Relaxed structures from a DFT study of the fcc Ir(111) / 1 atomic plane of bcc Ta(110) / fcc Ir(111) junction

They can include metastable forms and reference structures, such as a clean host or a free molecule. Learned potentials proposed many of the starting structures, and made any amorphous part.

The stack (Ir60Ta5), relaxed in r2SCAN under constraints:
65
Lattice="5.4519 0 0 1.4045 7.0578 0 0 0 36" pbc="T T F"
Ir 2.724 1.562 6.5
Ir 5.45 1.562 6.5
Ir 1.374 3.914 6.5
Ir 4.1 3.914 6.5
Ir 2.751 6.267 6.5
Ir 5.477 6.267 6.5
Ir 1.358 0.779 8.719
Ir 4.084 0.779 8.719
Ir 2.735 3.131 8.719
Ir 5.461 3.131 8.719
Ir 1.386 5.484 8.719
Ir 4.112 5.484 8.719
Ir 5.444 0.004 10.914
Ir 1.369 2.338 10.911
Ir 4.088 2.349 10.917
Ir 2.751 4.707 10.917
Ir 5.481 4.696 10.919
Ir 4.126 7.051 10.913
Ir 5.447 1.593 13.123
Ir 1.408 3.881 13.106
Ir 4.108 3.937 13.142
Ir 2.736 6.29 13.132
Ir 5.502 6.261 13.121
Ir 2.727 1.56 13.163
Ir 1.407 5.43 15.324
Ir 4.115 5.568 15.343
Ir 4.083 0.736 15.384
Ir 5.481 3.171 15.385
Ir 1.287 0.786 15.499
Ir 2.83 3.104 15.492
Ta 2.567 0.361 17.684
Ta 4.827 1.95 17.683
Ta 1.594 3.584 17.682
Ta 4.233 4.584 17.683
Ta 1.347 6.386 17.683
Ir 1.287 0.783 19.869
Ir 2.831 3.101 19.871
Ir 4.083 0.733 19.983
Ir 5.481 3.169 19.981
Ir 1.407 5.428 20.041
Ir 4.115 5.565 20.024
Ir 2.727 1.557 22.203
Ir 5.447 1.591 22.243
Ir 4.108 3.935 22.224
Ir 2.736 6.287 22.234
Ir 5.502 6.259 22.245
Ir 1.408 3.879 22.259
Ir 4.088 2.347 24.449
Ir 2.751 4.704 24.449
Ir 5.481 4.694 24.446
Ir 5.444 0.001 24.451
Ir 1.369 2.336 24.454
Ir 4.126 7.048 24.452
Ir 1.358 0.776 26.646
Ir 4.084 0.776 26.646
Ir 2.735 3.129 26.646
Ir 5.461 3.129 26.646
Ir 1.386 5.482 26.646
Ir 4.112 5.482 26.646
Ir 2.724 1.559 28.865
Ir 5.45 1.559 28.865
Ir 1.374 3.912 28.865
Ir 4.1 3.912 28.865
Ir 2.751 6.264 28.865
Ir 5.477 6.264 28.865

The stack (Ir60Ta5), relaxed in r2SCAN under constraints:
65
Lattice="5.4519 0 0 1.4045 7.0578 0 0 0 36" pbc="T T F"
Ir 2.724 1.562 6.5
Ir 5.45 1.562 6.5
Ir 1.374 3.914 6.5
Ir 4.1 3.914 6.5
Ir 2.751 6.267 6.5
Ir 5.477 6.267 6.5
Ir 1.358 0.779 8.719
Ir 4.084 0.779 8.719
Ir 2.735 3.131 8.719
Ir 5.461 3.131 8.719
Ir 1.386 5.484 8.719
Ir 4.112 5.484 8.719
Ir 5.445 0.004 10.914
Ir 1.369 2.337 10.912
Ir 4.088 2.348 10.919
Ir 2.75 4.707 10.915
Ir 5.481 4.698 10.917
Ir 4.126 7.05 10.913
Ir 5.447 1.587 13.127
Ir 1.408 3.881 13.106
Ir 4.112 3.942 13.132
Ir 2.735 6.291 13.135
Ir 5.501 6.263 13.121
Ir 2.726 1.555 13.167
Ir 1.402 5.434 15.33
Ir 4.113 5.571 15.339
Ir 4.074 0.736 15.397
Ir 2.826 3.116 15.433
Ir 5.473 3.169 15.375
Ir 1.291 0.801 15.561
Ta 1.599 3.527 17.642
Ta 2.581 0.295 17.725
Ta 4.816 1.911 17.684
Ta 4.231 4.536 17.668
Ta 1.354 6.344 17.699
Ir 2.889 3.021 19.807
Ir 1.355 0.707 19.935
Ir 4.16 0.654 19.993
Ir 5.558 3.086 19.97
Ir 1.472 5.309 20.028
Ir 4.182 5.447 20.038
Ir 4.185 2.236 22.24
Ir 1.455 2.267 22.201
Ir 2.85 4.589 22.233
Ir 5.535 4.618 22.247
Ir 1.473 6.939 22.236
Ir 4.177 6.999 22.262
Ir 5.544 1.475 24.449
Ir 2.812 1.486 24.455
Ir 1.459 3.83 24.454
Ir 4.188 3.819 24.453
Ir 2.835 6.173 24.452
Ir 5.556 6.183 24.45
Ir 1.445 0.691 26.648
Ir 4.171 0.691 26.648
Ir 2.822 3.043 26.648
Ir 5.548 3.043 26.648
Ir 1.473 5.396 26.648
Ir 4.199 5.396 26.648
Ir 1.457 2.261 28.867
Ir 4.183 2.261 28.867
Ir 2.834 4.613 28.867
Ir 5.56 4.613 28.867
Ir 1.484 6.966 28.867
Ir 4.21 6.966 28.867

The stack (Ir60Ta5), relaxed in r2SCAN under constraints:
65
Lattice="5.4519 0 0 1.4045 7.0578 0 0 0 36" pbc="T T F"
Ir 2.724 1.562 6.5
Ir 5.45 1.562 6.5
Ir 1.374 3.914 6.5
Ir 4.1 3.914 6.5
Ir 2.751 6.267 6.5
Ir 5.477 6.267 6.5
Ir 1.358 0.779 8.719
Ir 4.084 0.779 8.719
Ir 2.735 3.131 8.719
Ir 5.461 3.131 8.719
Ir 1.386 5.484 8.719
Ir 4.112 5.484 8.719
Ir 1.372 2.348 10.911
Ir 4.101 2.346 10.922
Ir 2.752 4.694 10.906
Ir 5.47 4.704 10.904
Ir 6.85 7.048 10.904
Ir 4.119 7.057 10.902
Ir 5.477 1.546 13.132
Ir 1.372 3.927 13.116
Ir 4.135 3.889 13.135
Ir 2.75 6.253 13.123
Ir 5.46 6.322 13.098
Ir 2.737 1.582 13.173
Ir 2.762 4.626 15.347
Ir 5.474 4.757 15.331
Ir 2.649 0.015 15.436
Ir 1.401 2.399 15.424
Ir 1.404 7.027 15.395
Ir 4.176 2.33 15.598
Ta 5.267 6.692 17.647
Ta 0.65 1.241 17.695
Ta 2.883 2.861 17.74
Ta 5.517 3.873 17.704
Ta 2.642 5.667 17.67
Ir 2.57 0.132 19.813
Ir 4.107 2.447 19.946
Ir 5.353 0.066 19.976
Ir 1.301 2.499 20.004
Ir 2.679 4.767 20.048
Ir 5.39 4.901 20.037
Ir 1.274 0.919 22.249
Ir 4.004 0.887 22.208
Ir 5.391 3.275 22.243
Ir 4.012 5.623 22.241
Ir 2.686 3.214 22.27
Ir 1.326 5.595 22.255
Ir 2.647 1.669 24.463
Ir 5.367 1.68 24.456
Ir 1.308 4.03 24.459
Ir 4.028 4.039 24.46
Ir 2.675 6.394 24.46
Ir 5.404 6.382 24.462
Ir 2.637 0.111 26.656
Ir 5.363 0.111 26.656
Ir 1.287 2.464 26.656
Ir 4.013 2.464 26.656
Ir 2.664 4.816 26.656
Ir 5.39 4.816 26.656
Ir 1.276 0.894 28.875
Ir 4.002 0.894 28.875
Ir 2.653 3.247 28.875
Ir 5.379 3.247 28.875
Ir 1.304 5.599 28.875
Ir 4.03 5.599 28.875

The stack (Ir60Ta5), relaxed in r2SCAN under constraints:
65
Lattice="5.4519 0 0 1.4045 7.0578 0 0 0 36" pbc="T T F"
Ir 2.724 1.562 6.5
Ir 5.45 1.562 6.5
Ir 1.374 3.914 6.5
Ir 4.1 3.914 6.5
Ir 2.751 6.267 6.5
Ir 5.477 6.267 6.5
Ir 1.358 0.779 8.719
Ir 4.084 0.779 8.719
Ir 2.735 3.131 8.719
Ir 5.461 3.131 8.719
Ir 1.386 5.484 8.719
Ir 4.112 5.484 8.719
Ir 1.375 2.343 10.907
Ir 4.093 2.352 10.904
Ir 2.741 4.705 10.905
Ir 5.473 4.694 10.904
Ir 4.128 7.05 10.918
Ir 6.852 7.053 10.91
Ir 2.755 1.54 13.129
Ir 5.443 1.577 13.113
Ir 1.378 3.907 13.138
Ir 4.082 3.969 13.098
Ir 5.506 6.244 13.126
Ir 2.763 6.281 13.171
Ir 1.379 2.284 15.343
Ir 4.088 2.411 15.326
Ir 5.461 0.052 15.408
Ir 5.464 4.673 15.407
Ir 2.804 0.003 15.515
Ir 2.663 4.739 15.519
Ta 1.532 0.418 17.688
Ta 4.157 1.471 17.691
Ta 1.272 3.242 17.691
Ta 3.901 4.263 17.693
Ta 6.125 5.89 17.69
Ir 2.663 4.726 19.871
Ir 4.207 7.048 19.858
Ir 0.01 0.041 19.972
Ir 1.377 2.273 20.036
Ir 5.464 4.663 19.974
Ir 4.085 2.4 20.058
Ir 1.376 3.896 22.245
Ir 2.761 6.271 22.21
Ir 2.752 1.529 22.252
Ir 5.442 1.566 22.269
Ir 4.08 3.959 22.282
Ir 5.505 6.234 22.255
Ir 1.373 2.332 24.473
Ir 4.091 2.342 24.477
Ir 2.74 4.695 24.476
Ir 5.471 4.684 24.477
Ir 4.126 7.04 24.462
Ir 6.85 7.043 24.47
Ir 1.357 0.769 26.661
Ir 4.082 0.769 26.661
Ir 2.733 3.121 26.661
Ir 5.459 3.121 26.661
Ir 1.384 5.474 26.661
Ir 4.11 5.474 26.661
Ir 2.722 1.552 28.88
Ir 5.448 1.552 28.88
Ir 1.373 3.904 28.88
Ir 4.099 3.904 28.88
Ir 2.749 6.257 28.88
Ir 5.475 6.257 28.88

One of the parted halves (Ir30Ta5), relaxed in r2SCAN with the first 12 atoms held:
35
Lattice="5.4519 0 0 1.4045 7.0578 0 0 0 36" pbc="T T F"
Ir 2.724 1.562 6.5
Ir 5.45 1.562 6.5
Ir 1.374 3.914 6.5
Ir 4.1 3.914 6.5
Ir 2.751 6.267 6.5
Ir 5.477 6.267 6.5
Ir 1.358 0.779 8.719
Ir 4.084 0.779 8.719
Ir 2.735 3.131 8.719
Ir 5.461 3.131 8.719
Ir 1.386 5.484 8.719
Ir 4.112 5.484 8.719
Ir 5.443 0.01 10.912
Ir 1.371 2.339 10.909
Ir 4.086 2.354 10.911
Ir 2.751 4.708 10.916
Ir 5.482 4.703 10.915
Ir 4.125 7.054 10.914
Ir 5.442 1.592 13.116
Ir 1.408 3.889 13.11
Ir 4.116 3.946 13.134
Ir 2.733 6.289 13.137
Ir 5.501 6.263 13.123
Ir 2.719 1.557 13.167
Ir 4.083 0.746 15.423
Ir 2.813 3.11 15.42
Ir 5.466 3.162 15.404
Ir 1.387 5.436 15.367
Ir 4.115 5.565 15.369
Ir 1.296 0.787 15.466
Ta 2.507 0.509 17.648
Ta 1.708 3.415 17.625
Ta 4.262 4.664 17.645
Ta 4.871 1.943 17.664
Ta 1.355 6.293 17.67

One of the parted halves (Ir30), relaxed in r2SCAN with the first 12 atoms held:
30
Lattice="5.4519 0 0 1.4045 7.0578 0 0 0 36" pbc="T T F"
Ir 1.445 0.691 26.648
Ir 4.171 0.691 26.648
Ir 2.822 3.043 26.648
Ir 5.548 3.043 26.648
Ir 1.473 5.396 26.648
Ir 4.199 5.396 26.648
Ir 1.457 2.261 28.867
Ir 4.183 2.261 28.867
Ir 2.834 4.613 28.867
Ir 5.56 4.613 28.867
Ir 1.484 6.966 28.867
Ir 4.21 6.966 28.867
Ir 1.439 0.69 20.052
Ir 4.166 0.69 20.053
Ir 2.815 3.042 20.053
Ir 5.541 3.043 20.052
Ir 1.466 5.395 20.053
Ir 4.192 5.395 20.052
Ir 1.451 2.261 22.223
Ir 4.177 2.261 22.223
Ir 2.828 4.614 22.223
Ir 5.554 4.614 22.223
Ir 1.479 6.966 22.223
Ir 4.205 6.967 22.223
Ir 2.811 1.477 24.44
Ir 5.537 1.476 24.44
Ir 1.463 3.829 24.44
Ir 4.189 3.829 24.44
Ir 2.839 6.182 24.44
Ir 5.564 6.182 24.44
